Relaxed structures from a DFT study of the reaction SiHSiH3(g) + H* → SiH2(SiH3)* (insertion in a surface bond) at a surface Si atom that is rebonded to a step on H-covered Si(001)-2×1 with rebonded SB steps

They can include metastable forms and reference structures, such as a clean host or a free molecule. Learned potentials proposed many of the starting structures, and made any amorphous part.

A slab (H96Si206), relaxed in r2SCAN+rVV10 with the first 128 atoms held:
302
Lattice="15.3748 0 0 0 30.7495 0 0 0 27.5" pbc="T T F"
H 1.922 0.789 6
H 5.766 0.789 6
H 9.609 0.789 6
H 13.453 0.789 6
H 1.922 3.055 6
H 5.766 3.055 6
H 9.609 3.055 6
H 13.453 3.055 6
H 1.922 4.633 6
H 5.766 4.633 6
H 9.609 4.633 6
H 13.453 4.633 6
H 1.922 6.899 6
H 5.766 6.899 6
H 9.609 6.899 6
H 13.453 6.899 6
H 1.922 8.476 6
H 5.766 8.476 6
H 9.609 8.476 6
H 13.453 8.476 6
H 1.922 10.742 6
H 5.766 10.742 6
H 9.609 10.742 6
H 13.453 10.742 6
H 1.922 12.32 6
H 5.766 12.32 6
H 9.609 12.32 6
H 13.453 12.32 6
H 1.922 14.586 6
H 5.766 14.586 6
H 9.609 14.586 6
H 13.453 14.586 6
H 1.922 16.164 6
H 5.766 16.164 6
H 9.609 16.164 6
H 13.453 16.164 6
H 1.922 18.43 6
H 5.766 18.43 6
H 9.609 18.43 6
H 13.453 18.43 6
H 1.922 20.007 6
H 5.766 20.007 6
H 9.609 20.007 6
H 13.453 20.007 6
H 1.922 22.273 6
H 5.766 22.273 6
H 9.609 22.273 6
H 13.453 22.273 6
H 1.922 23.851 6
H 5.766 23.851 6
H 9.609 23.851 6
H 13.453 23.851 6
H 1.922 26.117 6
H 5.766 26.117 6
H 9.609 26.117 6
H 13.453 26.117 6
H 1.922 27.695 6
H 5.766 27.695 6
H 9.609 27.695 6
H 13.453 27.695 6
H 1.922 29.961 6
H 5.766 29.961 6
H 9.609 29.961 6
H 13.453 29.961 6
Si 1.922 1.922 6.968
Si 5.766 1.922 6.968
Si 9.609 1.922 6.968
Si 13.453 1.922 6.968
Si 1.922 5.766 6.968
Si 5.766 5.766 6.968
Si 9.609 5.766 6.968
Si 13.453 5.766 6.968
Si 1.922 9.609 6.968
Si 5.766 9.609 6.968
Si 9.609 9.609 6.968
Si 13.453 9.609 6.968
Si 1.922 13.453 6.968
Si 5.766 13.453 6.968
Si 9.609 13.453 6.968
Si 13.453 13.453 6.968
Si 1.922 17.297 6.968
Si 5.766 17.297 6.968
Si 9.609 17.297 6.968
Si 13.453 17.297 6.968
Si 1.922 21.14 6.968
Si 5.766 21.14 6.968
Si 9.609 21.14 6.968
Si 13.453 21.14 6.968
Si 1.922 24.984 6.968
Si 5.766 24.984 6.968
Si 9.609 24.984 6.968
Si 13.453 24.984 6.968
Si 1.922 28.828 6.968
Si 5.766 28.828 6.968
Si 9.609 28.828 6.968
Si 13.453 28.828 6.968
Si 0 1.922 8.327
Si 3.844 1.922 8.327
Si 7.687 1.922 8.327
Si 11.531 1.922 8.327
Si 0 5.766 8.327
Si 3.844 5.766 8.327
Si 7.687 5.766 8.327
Si 11.531 5.766 8.327
Si 0 9.609 8.327
Si 3.844 9.609 8.327
Si 7.687 9.609 8.327
Si 11.531 9.609 8.327
Si 0 13.453 8.327
Si 3.844 13.453 8.327
Si 7.687 13.453 8.327
Si 11.531 13.453 8.327
Si 0 17.297 8.327
Si 3.844 17.297 8.327
Si 7.687 17.297 8.327
Si 11.531 17.297 8.327
Si 0 21.14 8.327
Si 3.844 21.14 8.327
Si 7.687 21.14 8.327
Si 11.531 21.14 8.327
Si 0 24.984 8.327
Si 3.844 24.984 8.327
Si 7.687 24.984 8.327
Si 11.531 24.984 8.327
Si 0 28.828 8.327
Si 3.844 28.828 8.327
Si 7.687 28.828 8.327
Si 11.531 28.828 8.327
Si 0 3.844 9.63
Si 3.845 3.844 9.631
Si 7.686 3.844 9.631
Si 11.531 3.844 9.63
Si 3.864 11.527 9.615
Si 7.668 11.527 9.614
Si 11.553 11.527 9.614
Si 15.356 11.527 9.615
Si 3.863 26.911 9.616
Si 7.668 26.911 9.616
Si 11.551 26.911 9.616
Si 15.355 26.911 9.616
Si 3.869 15.38 9.669
Si 7.663 15.38 9.669
Si 11.555 15.38 9.669
Si 15.35 15.38 9.668
Si 3.877 19.218 9.711
Si 7.655 19.218 9.711
Si 11.564 19.218 9.711
Si 15.342 19.218 9.711
Si 3.869 23.056 9.669
Si 7.663 23.056 9.669
Si 11.556 23.056 9.669
Si 15.35 23.056 9.669
Si 3.846 7.718 9.795
Si 7.684 7.717 9.795
Si 11.533 7.718 9.794
Si 15.373 7.718 9.795
Si 3.846 30.719 9.794
Si 7.686 30.719 9.794
Si 11.533 30.719 9.794
Si 15.372 30.719 9.794
Si 1.922 3.843 10.944
Si 5.765 3.847 10.949
Si 9.609 3.844 10.944
Si 13.453 3.844 10.945
Si 1.922 11.497 10.868
Si 9.611 11.498 10.863
Si 1.922 26.939 10.869
Si 9.609 26.94 10.869
Si 5.767 11.58 10.956
Si 13.454 11.58 10.957
Si 1.922 15.382 10.952
Si 9.608 15.379 10.954
Si 1.922 19.218 11.006
Si 9.609 19.217 11.006
Si 1.922 23.056 10.953
Si 9.609 23.055 10.953
Si 5.766 26.857 10.958
Si 13.453 26.857 10.958
Si 5.767 15.427 11.074
Si 13.453 15.428 11.073
Si 5.766 23.009 11.073
Si 13.453 23.009 11.073
Si 1.922 7.756 11.234
Si 5.765 7.777 11.249
Si 9.608 7.758 11.233
Si 13.453 7.777 11.245
Si 5.766 19.218 11.174
Si 13.453 19.218 11.174
Si 1.921 30.678 11.233
Si 5.766 30.659 11.245
Si 9.609 30.679 11.234
Si 13.453 30.659 11.245
Si 1.921 13.395 12.159
Si 9.61 13.39 12.162
Si 1.922 25.043 12.161
Si 9.609 25.043 12.161
Si 5.767 13.468 12.339
Si 13.453 13.47 12.338
Si 1.922 17.269 12.304
Si 9.609 17.268 12.305
Si 1.922 21.168 12.304
Si 9.609 21.167 12.304
Si 5.766 24.966 12.338
Si 13.453 24.966 12.338
Si 1.921 2.008 12.427
Si 5.766 2.003 12.426
Si 9.61 2.01 12.428
Si 13.453 2.003 12.426
Si 1.922 5.676 12.429
Si 5.764 5.686 12.438
Si 9.61 5.679 12.427
Si 13.453 5.684 12.427
Si 1.92 9.848 12.523
Si 9.604 9.852 12.516
Si 1.922 28.587 12.525
Si 9.609 28.588 12.525
Si 5.769 9.881 12.556
Si 13.452 9.879 12.558
Si 5.766 17.272 12.556
Si 13.453 17.272 12.556
Si 5.766 21.164 12.556
Si 13.453 21.164 12.556
Si 5.766 28.557 12.559
Si 13.453 28.557 12.559
Si 3.844 2.632 13.64
Si 7.687 2.638 13.643
Si 11.532 2.639 13.642
Si 15.373 2.637 13.641
Si 3.841 5.042 13.646
Si 7.69 5.05 13.644
Si 15.373 5.048 13.642
Si 11.532 5.05 13.642
Si 0.063 13.133 13.567
Si 3.781 13.136 13.564
Si 7.751 13.129 13.57
Si 11.469 13.131 13.567
Si 0.062 25.303 13.567
Si 3.781 25.303 13.567
Si 7.75 25.303 13.567
Si 11.469 25.303 13.567
Si 0.023 10.634 13.736
Si 3.82 10.64 13.728
Si 11.504 10.632 13.733
Si 0.024 27.802 13.736
Si 3.82 27.802 13.736
Si 7.711 27.802 13.736
Si 11.507 27.801 13.736
Si 7.711 10.619 13.758
Si 0.115 17.18 13.804
Si 3.728 17.181 13.804
Si 7.803 17.179 13.805
Si 11.416 17.179 13.804
Si 0.116 21.256 13.803
Si 3.728 21.256 13.804
Si 7.803 21.255 13.804
Si 11.416 21.255 13.804
Si 0.711 15.067 14.9
Si 3.132 15.067 14.9
Si 8.399 15.064 14.902
Si 10.82 15.065 14.901
Si 0.712 23.369 14.9
Si 3.132 23.369 14.9
Si 8.399 23.369 14.9
Si 10.819 23.369 14.9
H 0 2.111 15.039
H 3.842 2.105 15.037
H 7.688 2.111 15.04
H 11.531 2.113 15.04
H 0 5.574 15.039
H 3.828 5.553 15.049
H 7.704 5.573 15.044
H 11.531 5.576 15.04
H 5.587 7.628 15.025
Si 0.714 19.218 14.98
Si 3.129 19.218 14.98
Si 8.402 19.217 14.981
Si 10.817 19.217 14.98
H 0.04 10.143 15.145
H 11.494 10.142 15.142
H 3.799 10.157 15.14
H 0.04 28.293 15.146
H 3.804 28.293 15.146
H 7.727 28.293 15.146
H 11.491 28.293 15.146
Si 7.838 9.676 15.911
H 9.123 8.927 16.006
Si 6.078 8.179 16.317
H 0.227 15.067 16.314
H 3.617 15.067 16.313
H 7.916 15.064 16.316
H 11.305 15.065 16.314
H 0.227 23.369 16.314
H 3.616 23.369 16.314
H 7.915 23.369 16.314
H 11.304 23.369 16.314
H 0.221 19.218 16.39
H 3.622 19.218 16.39
H 7.909 19.218 16.391
H 11.31 19.218 16.39
H 4.948 8.861 16.996
H 7.859 10.728 16.965
H 6.53 7.048 17.169
